Relaxed structures from a DFT study of these cases:
- an O vacancy with added H near the interface of amorphous HfO2 on amorphous InGa3Zn2O8
- an O vacancy near the interface of amorphous HfO2 on amorphous InGa3Zn2O8

They can include metastable forms and reference structures, such as a clean host or a free molecule. Learned potentials proposed many of the starting structures, and made any amorphous part.

A periodic cell (Ga30HHf40In10O159Zn20, charge +1), relaxed in r2SCAN:
260
Lattice="11 0 0 0 11 0 0 0 25.96" pbc="T T T"
O 5.168 3.595 0.215
O 6.265 8.556 0.239
O 0.594 1.291 0.315
O 4.413 0.222 0.412
Ga 0.63 4.558 0.663
O 4.313 6.091 0.763
O 3.526 8.806 0.765
Ga 1.725 9.244 0.765
O 8.386 10.602 0.839
Zn 4.365 2.076 1.034
O 10.197 5.822 1.049
O 0.179 8.212 0.979
In 9.311 2.511 1.227
Zn 7.182 1.092 1.568
O 7.074 5.57 1.648
O 1.755 5.633 1.778
Zn 6.834 7.599 1.863
Ga 4.605 9.836 1.975
In 9.886 9.864 2.014
O 1.147 10.402 2.063
Ga 1.028 1.338 2.156
O 2.84 2.012 2.21
O 0.451 3.341 2.19
Zn 5.638 4.264 2.216
O 8.71 7.853 2.319
Ga 0.55 6.917 2.396
O 6.261 10.553 2.489
O 10.132 1.021 2.611
Ga 8.791 5.763 2.559
O 5.797 2.249 2.651
In 3.49 6.643 2.653
Zn 2.435 3.824 2.773
O 8.984 3.904 2.946
O 1.93 8.096 2.92
O 5.165 7.987 2.958
O 4.123 4.712 3.372
O 3.664 10.45 3.444
Zn 4.169 1.404 3.683
O 10.508 6.082 3.666
Zn 7.599 2.731 3.794
Ga 10.823 4.152 3.846
Ga 1.88 9.882 3.783
O 10.079 9.687 4.096
O 1.283 0.737 4.231
Ga 6.72 10.64 4.232
O 7.974 6.213 4.263
O 1.593 4.104 4.571
In 9.011 7.982 4.571
In 10.124 0.781 4.714
Ga 5.587 7.9 4.753
O 7.957 0.896 4.929
O 3.098 6.522 4.888
O 7.084 8.977 4.906
O 10.175 2.948 5.123
O 6.589 3.653 5.074
O 3.663 2.481 5.212
Ga 3.256 4.676 5.222
O 5.551 0.315 5.536
O 1.636 9.198 5.509
Ga 7.189 5.251 5.58
O 5.776 6.407 5.744
In 1.968 1.545 6.011
Ga 2.644 7.791 6.062
Zn 5.184 3.02 6.25
O 4.437 8.586 6.198
O 9.727 7.999 6.527
O 10.934 0.429 6.684
Zn 0.078 9.385 6.692
Ga 7.107 0.67 6.762
Ga 10.52 3.529 6.827
Ga 4.594 10.326 6.791
O 4.058 4.537 6.93
O 10.604 5.305 7.181
O 3.02 0.118 7.285
O 1.209 2.936 7.319
O 7.999 5.189 7.252
Zn 5.577 7.237 7.42
O 6.408 2.214 7.504
Ga 9.181 6.627 7.617
O 2.024 7.416 7.737
O 8.436 10.756 7.738
O 9.344 2.521 7.822
O 5.989 10.459 7.998
Ga 9.918 0.782 8.233
O 7.389 7.605 8.196
Zn 0.962 5.856 8.322
In 7.727 3.576 8.652
Ga 7.52 9.389 8.743
O 0.485 9.771 8.656
Ga 4.187 4.66 8.815
Ga 2.244 10.381 8.816
O 4.549 6.673 8.928
Zn 5.461 1.558 9.098
Zn 1.764 2.665 9.055
O 3.804 2.833 9.168
O 10.236 6.885 9.247
Ga 2.869 7.417 9.434
O 3.542 9.215 9.448
O 6.031 4.612 9.523
O 2.399 5.438 9.619
O 1.969 0.782 9.942
Ga 10.768 8.683 9.991
O 9.916 0.982 10.101
O 7.151 2.051 10.086
In 6.37 6.635 10.12
O 8.973 9.316 10.081
O 6.419 8.925 10.331
O 8.859 4.166 10.494
O 4.847 0.605 10.609
O 1.42 7.855 10.605
Ga 9.567 5.873 10.707
Ga 4.818 9.81 10.728
O 1.157 3.128 10.796
Ga 8.281 0.92 10.998
Zn 0.524 0.426 11.133
In 3.395 1.966 11.164
O 8.149 6.884 11.157
Ga 1.886 4.795 11.434
Zn 7.258 3.471 11.569
Ga 7.943 8.828 11.613
O 3.597 4.007 11.675
O 0.007 5.327 11.692
O 5.172 6.675 11.843
O 0.119 9.589 11.832
In 10.291 3.106 11.988
O 7.634 10.676 12.18
O 4.502 9.298 12.417
O 8.382 2.068 12.5
Ga 4.79 5.061 12.501
Ga 1.187 8.038 12.486
O 0.082 1.285 12.843
O 2.147 6.327 12.816
O 2.944 0.946 12.915
O 6.255 4.088 13.006
Zn 5.743 8.011 13.207
O 1.365 3.763 13.331
O 7.627 8.275 13.323
O 10.63 7.417 13.403
Zn 10.427 10.38 13.446
Zn 3.464 10.193 13.662
O 9.757 4.163 13.784
Hf 0.27 5.519 13.857
Hf 1.68 1.989 14.046
Hf 7.462 0.772 14.067
O 2.147 8.605 14.066
O 4.311 5.243 14.34
Zn 8.972 7.535 14.479
O 5.803 1.989 14.703
Hf 3.205 6.914 14.705
O 8.955 10.634 14.696
O 4.961 7.914 14.977
O 0.527 10.652 15.049
Hf 5.676 3.968 15.056
O 8.559 2.1 15.302
O 6.148 10.57 15.281
O 3.186 2.511 15.445
O 1.692 5.662 15.354
O 3.306 10.579 15.548
O 7.287 5.004 15.615
O 10.08 5.93 15.595
O 0.582 2.058 15.742
Hf 9.118 4.075 15.756
Hf 10.015 0.798 16.061
Hf 4.643 0.958 16.078
O 7.989 7.897 16.101
Hf 1.589 9.42 16.187
Hf 6.19 8.815 16.43
O 2.767 7.654 16.62
O 0.035 8.051 16.722
O 10.988 4.049 16.97
Hf 1.901 2.974 17.101
O 5.404 3.907 17.077
Hf 0.688 6.146 17.054
O 10.132 10.317 17.452
O 5.934 1.13 17.614
O 5.524 7.085 17.566
O 8.492 4.193 17.695
Hf 9.158 8.445 17.706
O 9.576 1.745 17.837
Hf 6.88 5.506 17.798
O 3.509 1.835 17.856
O 7.509 9.64 17.927
O 2.12 10.122 17.92
O 2.193 4.793 18.011
O 4.968 9.6 17.974
Hf 3.748 7.965 18.454
O 1.097 1.84 18.556
O 8.276 6.783 18.631
Hf 5.241 2.747 18.814
Hf 10.148 3.555 18.838
O 10.794 5.718 18.884
O 1.712 7.465 18.998
Hf 10.04 0.306 19.231
Hf 6.377 10.87 19.216
Hf 2.627 0.518 19.316
O 6.263 4.571 19.477
O 10.149 8.445 19.544
O 6.905 1.994 19.745
O 3.866 6.313 19.702
Hf 1.764 5.557 19.922
O 4.573 0.882 19.978
O 3.247 9.344 20.109
O 8.337 10.737 20.141
O 8.943 4.5 20.199
O 0.754 10.755 20.203
O 9.913 1.998 20.329
O 0.722 3.861 20.352
Hf 9.467 6.503 20.403
O 4.262 3.417 20.538
Hf 1.036 8.728 20.481
Hf 7.48 3.439 21
O 6.099 9.764 21.003
O 2.318 1.625 21.186
O 0.41 6.783 21.247
Hf 4.62 5.321 21.337
O 7.981 7.662 21.256
Hf 0.463 2.242 21.558
O 2.608 5.513 21.795
Hf 8.073 9.564 21.796
Hf 4.337 9.068 21.893
O 6.541 4.901 22.044
O 10.185 9.422 22.041
Hf 4.096 2.033 22.116
O 5.219 7.196 22.057
O 2.237 8.44 22.191
O 6.211 2.087 22.392
O 9.078 5.751 22.391
O 8.813 2.858 22.534
O 4.13 0.004 22.641
Hf 7.216 6.623 22.958
O 0.378 3.49 23.113
O 4.188 3.912 23.121
Hf 1.547 6.717 23.111
O 0.338 0.908 23.28
O 7.186 8.639 23.49
O 8.477 10.986 23.512
Hf 7.539 1.843 23.761
Hf 9.596 4.388 23.806
Hf 10.73 10.019 23.812
O 4.295 9.004 24.023
O 3.012 1.709 24.127
O 0.433 8.124 24.097
O 0.166 5.722 24.398
O 3.072 6.463 24.413
O 5.785 6.021 24.533
Hf 3.469 10.764 24.591
Hf 1.097 2.266 24.701
O 7.887 3.534 24.78
O 8.449 6.212 24.75
Hf 3.915 4.618 24.975
O 1.649 10.129 25.031
O 6.453 0.6 25.082
O 9.405 9.067 25.071
Hf 7.53 9.79 25.181
Hf 10.132 7.162 25.39
Hf 4.657 7.522 25.368
O 10.429 3.478 25.569
O 2.131 3.884 25.599
H 5.604 0.505 25.675
Zn 7.009 4.981 25.75

A periodic cell (Ga30HHf40In10O159Zn20, charge +1), relaxed in r2SCAN:
260
Lattice="11 0 0 0 11 0 0 0 25.96" pbc="T T T"
O 5.112 3.488 0.174
O 6.274 8.498 0.208
O 0.51 1.332 0.328
O 4.291 0.046 0.644
Ga 1.784 9.34 0.626
Ga 0.652 4.542 0.681
O 4.407 5.963 0.741
O 8.331 10.585 0.781
O 0.206 8.294 0.948
O 3.468 8.566 0.899
Zn 4.461 1.922 1.014
O 10.244 5.868 1.007
In 9.42 2.393 1.23
Zn 7.122 1.019 1.538
O 7.098 5.586 1.649
O 1.768 5.664 1.737
Zn 6.858 7.636 1.891
Zn 5.521 4.341 2.035
In 9.863 9.821 1.975
O 1.261 10.395 2.03
Ga 4.609 9.777 2.056
Ga 1.103 1.297 2.155
O 2.884 2.023 2.198
O 0.512 3.337 2.216
O 8.733 7.835 2.317
Ga 0.52 6.929 2.353
In 3.456 6.726 2.536
O 10.176 0.94 2.568
O 5.824 2.279 2.613
Ga 8.802 5.698 2.566
O 6.268 10.556 2.604
Zn 2.518 3.808 2.836
O 8.991 3.83 2.889
O 5.18 7.97 2.94
O 1.827 8.027 3.08
O 4.153 4.813 3.386
Zn 4.159 1.32 3.649
O 10.496 6.03 3.614
O 3.693 10.355 3.564
Zn 7.504 2.801 3.684
Ga 1.875 9.828 3.784
Ga 10.912 4.174 3.855
O 10.039 9.655 4.067
O 1.291 0.71 4.207
O 7.999 6.122 4.267
Ga 6.76 10.575 4.348
O 1.695 4.319 4.577
In 8.954 7.951 4.564
In 10.159 0.752 4.667
O 8.021 0.945 4.829
Ga 5.429 7.823 4.786
O 3.37 6.78 4.9
O 7.018 8.857 4.896
O 10.306 2.926 5.073
O 3.664 2.282 5.208
O 6.652 3.544 5.187
Ga 3.335 4.93 5.212
Ga 7.188 5.2 5.596
O 1.642 9.262 5.567
O 5.776 0.292 5.762
O 5.804 6.364 5.799
In 1.986 1.411 6.047
Ga 2.709 7.926 6.144
Zn 5.088 2.984 6.238
O 4.509 8.643 6.338
O 9.739 7.915 6.495
O 10.873 0.34 6.648
Ga 7.376 1.057 6.654
Zn 0.045 9.32 6.692
Ga 10.472 3.435 6.82
O 3.988 4.523 6.912
Ga 4.737 10.373 6.973
O 3.066 0.073 7.346
O 7.961 5.193 7.291
O 10.549 5.186 7.281
O 1.1 2.746 7.353
Zn 5.623 7.243 7.459
O 6.319 2.265 7.559
O 9.117 2.358 7.573
Ga 9.142 6.619 7.646
O 2.022 7.39 7.746
O 8.306 10.775 7.699
Ga 9.877 0.687 8.199
O 7.398 7.636 8.23
Zn 0.946 5.833 8.314
O 5.809 10.408 8.446
In 7.689 3.58 8.658
O 0.459 9.769 8.659
Ga 4.187 4.646 8.828
Ga 7.444 9.427 8.791
Ga 2.234 10.348 8.847
O 4.542 6.642 8.935
Zn 5.492 1.433 9.143
Zn 1.788 2.644 9.06
O 3.801 2.822 9.172
O 10.22 6.895 9.236
Ga 2.853 7.383 9.466
O 3.483 9.175 9.538
O 6.021 4.602 9.593
O 2.384 5.425 9.627
O 1.986 0.759 9.965
O 9.915 1.004 10.035
Ga 10.74 8.683 9.999
O 7.177 2.028 10.072
O 8.948 9.348 10.079
In 6.351 6.631 10.173
O 8.869 4.154 10.446
O 6.419 8.851 10.438
O 1.367 7.819 10.613
Ga 9.569 5.863 10.689
Ga 4.835 9.825 10.708
O 4.889 0.637 10.771
O 1.134 3.118 10.786
Ga 8.306 0.912 10.995
Zn 0.508 0.435 11.113
In 3.385 1.958 11.19
O 8.164 6.869 11.176
Ga 1.867 4.771 11.436
Zn 7.219 3.458 11.526
Ga 7.955 8.811 11.639
O 3.576 3.992 11.696
O 10.994 5.317 11.693
O 0.098 9.594 11.831
O 5.126 6.666 11.871
In 10.267 3.127 11.986
O 7.687 10.671 12.193
O 4.48 9.294 12.405
O 8.358 2.085 12.486
Ga 4.766 5.046 12.515
Ga 1.167 8.034 12.486
O 0.01 1.281 12.808
O 2.138 6.316 12.825
O 2.867 0.925 12.923
O 6.275 4.117 12.988
Zn 5.723 8.031 13.196
O 1.329 3.74 13.324
O 7.614 8.261 13.347
O 10.617 7.41 13.402
Zn 10.398 10.387 13.44
Zn 3.45 10.194 13.639
O 9.739 4.176 13.793
Hf 0.269 5.517 13.858
Hf 1.594 1.95 14.046
Hf 7.439 0.785 14.054
O 2.12 8.601 14.073
O 4.321 5.224 14.367
Zn 8.954 7.49 14.485
O 5.761 2.008 14.678
Hf 3.204 6.907 14.698
O 8.942 10.652 14.699
Hf 5.75 3.995 15.032
O 4.952 7.915 14.979
O 0.552 10.741 15.029
O 8.502 2.118 15.303
O 6.137 10.587 15.257
O 1.696 5.649 15.356
O 3.086 2.445 15.451
O 3.32 10.544 15.541
O 7.339 5.04 15.615
O 10.096 5.939 15.603
O 0.46 2.151 15.724
Hf 9.156 4.069 15.774
Hf 9.977 0.823 16.056
Hf 4.613 0.97 16.054
O 7.987 7.904 16.11
Hf 1.583 9.442 16.156
Hf 6.189 8.835 16.409
O 2.743 7.652 16.611
O 0.03 8.079 16.705
O 5.425 3.932 17.049
O 10.996 4.094 17.005
Hf 1.867 2.981 17.091
Hf 0.713 6.182 17.052
O 10.151 10.348 17.444
O 5.912 1.148 17.581
O 5.53 7.112 17.558
O 8.497 4.219 17.705
Hf 9.16 8.474 17.697
O 9.554 1.788 17.831
Hf 6.894 5.542 17.786
O 3.491 1.858 17.854
O 7.519 9.681 17.896
O 2.131 10.108 17.907
O 2.209 4.792 18.007
O 4.977 9.623 17.96
Hf 3.75 7.994 18.432
O 1.062 1.811 18.538
O 8.296 6.808 18.621
Hf 5.244 2.776 18.775
Hf 10.147 3.591 18.847
O 10.817 5.74 18.891
O 1.717 7.48 18.988
Hf 10.073 0.362 19.205
Hf 6.396 10.902 19.189
Hf 2.645 0.512 19.292
O 6.258 4.606 19.471
O 10.161 8.464 19.538
O 6.924 2.026 19.684
O 3.872 6.341 19.672
Hf 1.79 5.57 19.908
O 4.587 0.91 19.959
O 3.265 9.375 20.098
O 8.374 10.76 20.112
O 8.955 4.531 20.203
O 0.762 10.777 20.2
O 0.745 3.868 20.348
O 9.89 2.035 20.359
Hf 9.495 6.53 20.393
O 4.226 3.448 20.473
Hf 1.044 8.75 20.468
Hf 7.504 3.442 20.98
O 6.133 9.784 20.971
O 2.327 1.614 21.156
O 0.436 6.806 21.248
O 7.992 7.677 21.216
Hf 4.655 5.333 21.286
Hf 0.485 2.243 21.537
O 2.643 5.545 21.782
Hf 8.108 9.583 21.755
Hf 4.36 9.101 21.884
Hf 4.106 2.047 22.037
O 6.56 4.906 22.02
O 5.242 7.216 22.006
O 10.251 9.391 22.058
O 2.256 8.476 22.175
O 6.21 2.07 22.258
O 9.095 5.78 22.372
O 4.217 0.036 22.591
O 8.719 2.928 22.622
Hf 7.224 6.648 22.897
O 0.39 3.476 23.109
O 4.229 3.917 23.053
Hf 1.598 6.755 23.086
O 0.351 0.917 23.259
O 8.44 0.013 23.4
O 7.2 8.646 23.441
Hf 7.4 1.718 23.703
Hf 9.642 4.411 23.78
Hf 10.842 10.005 23.802
O 4.323 9.01 24.04
O 3.086 1.764 24.128
O 0.616 8.19 24.234
O 0.147 5.796 24.274
O 3.086 6.423 24.417
O 5.781 6.047 24.465
Hf 3.806 10.895 24.622
Hf 1.133 2.226 24.688
O 8.485 6.197 24.722
O 6.212 0.457 24.807
O 7.718 3.499 24.88
Hf 3.917 4.547 24.929
O 9.406 9.098 24.963
O 1.874 10.3 24.988
Hf 7.43 9.817 25.115
Hf 10.174 7.215 25.361
Hf 4.62 7.498 25.37
O 10.418 3.528 25.543
O 2.103 3.888 25.555
Zn 7.027 5.278 25.735
H 7.797 3.085 25.782

A periodic cell (Ga30HHf40In10O159Zn20, charge +3), relaxed in r2SCAN:
260
Lattice="11 0 0 0 11 0 0 0 25.96" pbc="T T T"
O 7.893 0.935 0.11
O 5.136 3.482 0.132
O 0.73 1.148 0.215
O 6.314 8.563 0.249
Zn 3.878 2.062 0.558
O 4.583 0.156 0.685
Ga 0.644 4.504 0.738
O 4.368 5.977 0.77
Ga 1.845 9.138 0.758
O 3.612 8.632 0.907
In 9.264 2.35 0.971
O 10.132 5.682 1.033
O 0.344 8.026 0.967
Zn 6.351 1.027 1.301
O 7.062 5.589 1.607
O 1.78 5.525 1.881
Zn 6.906 7.568 1.881
In 9.946 9.734 1.891
Zn 5.558 4.231 2.042
O 1.165 10.337 2.011
O 2.81 2.002 2.136
Ga 4.705 9.745 2.074
Ga 1.012 1.303 2.194
O 8.793 7.933 2.195
O 9.992 0.861 2.31
O 0.428 3.24 2.255
Ga 0.581 6.834 2.448
O 8.604 3.531 2.523
Ga 8.767 5.41 2.49
O 6.441 10.44 2.534
In 3.534 6.666 2.604
O 5.78 2.26 2.654
Zn 2.606 3.777 2.842
O 1.91 8.028 2.99
O 5.227 7.954 2.967
O 4.222 4.763 3.419
Zn 4.167 1.355 3.549
O 3.688 10.389 3.479
O 10.492 5.875 3.6
Ga 1.887 9.831 3.749
Zn 7.415 2.634 3.76
Ga 0.126 4.135 3.948
O 10.077 9.636 4.004
O 1.208 0.754 4.107
O 8.019 6.029 4.144
Ga 6.837 10.546 4.311
In 9.005 7.879 4.461
In 10.117 0.732 4.575
O 1.823 4.175 4.633
O 8.039 0.931 4.818
Ga 5.535 7.861 4.795
O 3.273 6.722 4.888
O 7.128 8.831 4.865
O 10.2 2.961 4.994
O 3.673 2.128 5.207
O 6.601 3.521 5.188
Ga 3.431 4.919 5.252
Ga 7.194 5.163 5.54
O 1.656 9.265 5.504
O 5.834 0.221 5.726
O 5.812 6.343 5.735
In 1.96 1.337 6.034
Ga 2.722 7.927 6.127
Zn 5.066 2.886 6.249
O 4.532 8.618 6.282
O 9.774 7.845 6.395
O 10.874 0.318 6.55
Zn 0.032 9.294 6.636
Ga 7.403 0.989 6.693
Ga 10.424 3.39 6.795
O 4.048 4.477 6.921
Ga 4.752 10.351 6.948
O 10.561 5.148 7.227
O 7.971 5.158 7.228
O 3.062 0.008 7.318
O 1.052 2.683 7.318
Zn 5.641 7.158 7.444
O 9.096 2.286 7.535
O 6.323 2.208 7.553
Ga 9.144 6.594 7.598
O 2.008 7.417 7.721
O 8.362 10.697 7.671
Ga 9.931 0.613 8.182
O 7.411 7.604 8.194
Zn 0.927 5.838 8.289
O 5.843 10.396 8.4
In 7.686 3.556 8.639
O 0.419 9.802 8.614
Ga 7.45 9.39 8.782
Ga 2.229 10.333 8.848
Ga 4.192 4.627 8.85
O 4.538 6.625 8.918
Zn 1.762 2.646 9.033
Zn 5.498 1.402 9.146
O 3.779 2.81 9.153
O 10.218 6.882 9.186
Ga 2.842 7.375 9.45
O 3.482 9.161 9.534
O 6.031 4.595 9.576
O 2.365 5.434 9.604
O 1.969 0.756 9.943
O 9.917 0.992 10.014
Ga 10.731 8.692 9.981
O 7.171 2.022 10.07
O 8.945 9.33 10.076
In 6.35 6.622 10.181
O 8.866 4.153 10.417
O 6.414 8.844 10.425
O 1.345 7.837 10.591
O 4.857 0.615 10.748
Ga 9.567 5.864 10.659
Ga 4.824 9.803 10.727
O 1.129 3.12 10.77
Ga 8.314 0.914 10.988
Zn 0.504 0.458 11.12
In 3.37 1.963 11.172
O 8.169 6.87 11.166
Ga 1.856 4.779 11.425
Zn 7.215 3.463 11.519
O 3.576 4.016 11.648
Ga 7.951 8.812 11.643
O 10.985 5.327 11.683
O 0.101 9.616 11.832
O 5.125 6.675 11.871
In 10.266 3.14 11.988
O 7.695 10.676 12.194
O 4.474 9.296 12.429
O 8.365 2.094 12.479
Ga 4.75 5.055 12.511
Ga 1.159 8.061 12.483
O 0.03 1.307 12.824
O 2.129 6.351 12.822
O 2.887 0.967 12.939
O 6.256 4.114 12.982
Zn 5.718 8.027 13.216
O 1.348 3.774 13.314
O 10.611 7.433 13.406
O 7.607 8.262 13.351
Zn 10.401 10.409 13.446
Zn 3.45 10.224 13.651
O 9.749 4.191 13.801
Hf 0.267 5.545 13.852
Hf 7.445 0.806 14.06
Hf 1.611 1.994 14.057
O 2.112 8.627 14.091
O 4.306 5.247 14.359
Zn 8.947 7.514 14.498
O 5.769 2.028 14.708
Hf 3.194 6.932 14.705
O 8.942 10.677 14.71
Hf 5.738 4.02 15.026
O 4.947 7.934 15.005
O 0.534 10.748 15.053
O 8.512 2.143 15.309
O 6.138 10.615 15.295
O 1.686 5.675 15.363
O 3.1 2.484 15.485
O 7.325 5.069 15.608
O 10.088 5.967 15.607
O 3.319 10.581 15.558
O 0.489 2.159 15.752
Hf 9.134 4.107 15.767
Hf 9.979 0.849 16.067
Hf 4.619 0.998 16.081
O 7.976 7.929 16.137
Hf 1.582 9.465 16.163
Hf 6.183 8.859 16.428
O 2.728 7.671 16.636
O 0.022 8.104 16.74
O 10.979 4.114 17.024
Hf 1.867 3.01 17.121
O 5.43 3.974 17.06
Hf 0.69 6.196 17.052
O 10.134 10.376 17.471
O 5.926 1.187 17.63
O 5.505 7.157 17.593
O 8.476 4.259 17.713
Hf 9.157 8.5 17.72
Hf 6.871 5.584 17.806
O 9.544 1.812 17.854
O 3.5 1.895 17.899
O 7.506 9.702 17.932
O 2.15 10.128 17.927
O 2.184 4.835 18.042
O 4.966 9.669 18.015
Hf 3.72 8.042 18.443
O 1.064 1.833 18.578
O 8.277 6.845 18.663
Hf 5.272 2.841 18.777
Hf 10.095 3.624 18.85
O 10.791 5.783 18.917
O 1.694 7.531 19.052
Hf 10.051 0.385 19.227
Hf 6.381 10.919 19.203
Hf 2.62 0.542 19.307
O 6.246 4.661 19.49
O 10.133 8.505 19.588
O 3.853 6.391 19.707
O 6.897 2.065 19.777
Hf 1.762 5.624 19.935
O 4.583 0.951 20.033
O 8.34 10.791 20.137
O 8.92 4.544 20.241
O 3.224 9.399 20.15
O 0.753 10.82 20.225
O 9.869 2.063 20.38
O 0.721 3.913 20.36
Hf 9.463 6.537 20.406
O 4.231 3.496 20.465
Hf 1.006 8.79 20.522
Hf 7.518 3.419 21.102
O 6.1 9.827 21.056
O 2.335 1.68 21.203
Hf 4.628 5.378 21.289
O 0.376 6.842 21.308
O 7.996 7.705 21.297
Hf 0.492 2.302 21.508
O 2.611 5.633 21.832
Hf 8.085 9.623 21.772
Hf 4.226 2.021 21.919
Hf 4.312 9.104 21.892
O 5.265 7.24 22.047
O 6.526 4.919 22.063
O 10.184 9.538 22.073
O 2.192 8.504 22.265
O 9.055 5.726 22.434
O 6.257 2.138 22.454
O 4.018 0.043 22.623
O 8.764 2.867 22.713
Hf 7.216 6.643 22.935
O 0.411 3.544 23.108
O 4.119 3.852 23.062
Hf 1.506 6.811 23.147
O 0.466 0.933 23.311
O 8.589 0.012 23.552
O 7.372 8.673 23.573
Hf 10.634 10.165 23.844
Hf 9.599 4.417 23.867
Hf 7.487 1.775 23.968
O 4.358 8.936 24.023
O 0.202 8.225 24.141
O 6.048 0.246 24.467
O 0.118 5.791 24.49
O 5.755 5.984 24.511
O 3.045 6.497 24.464
O 3.152 1.716 24.593
Hf 1.21 2.372 24.601
Hf 3.923 10.802 24.639
O 8.41 6.242 24.775
Hf 3.951 4.621 24.886
O 8.021 3.477 25.059
Hf 7.404 9.897 25.136
O 1.906 10.171 25.175
Hf 4.667 7.489 25.409
Hf 10.049 7.211 25.492
O 10.559 3.326 25.577
O 2.146 3.949 25.617
O 9.415 9.448 25.634
Zn 7.024 5.026 25.723
H 1.248 0.309 25.883
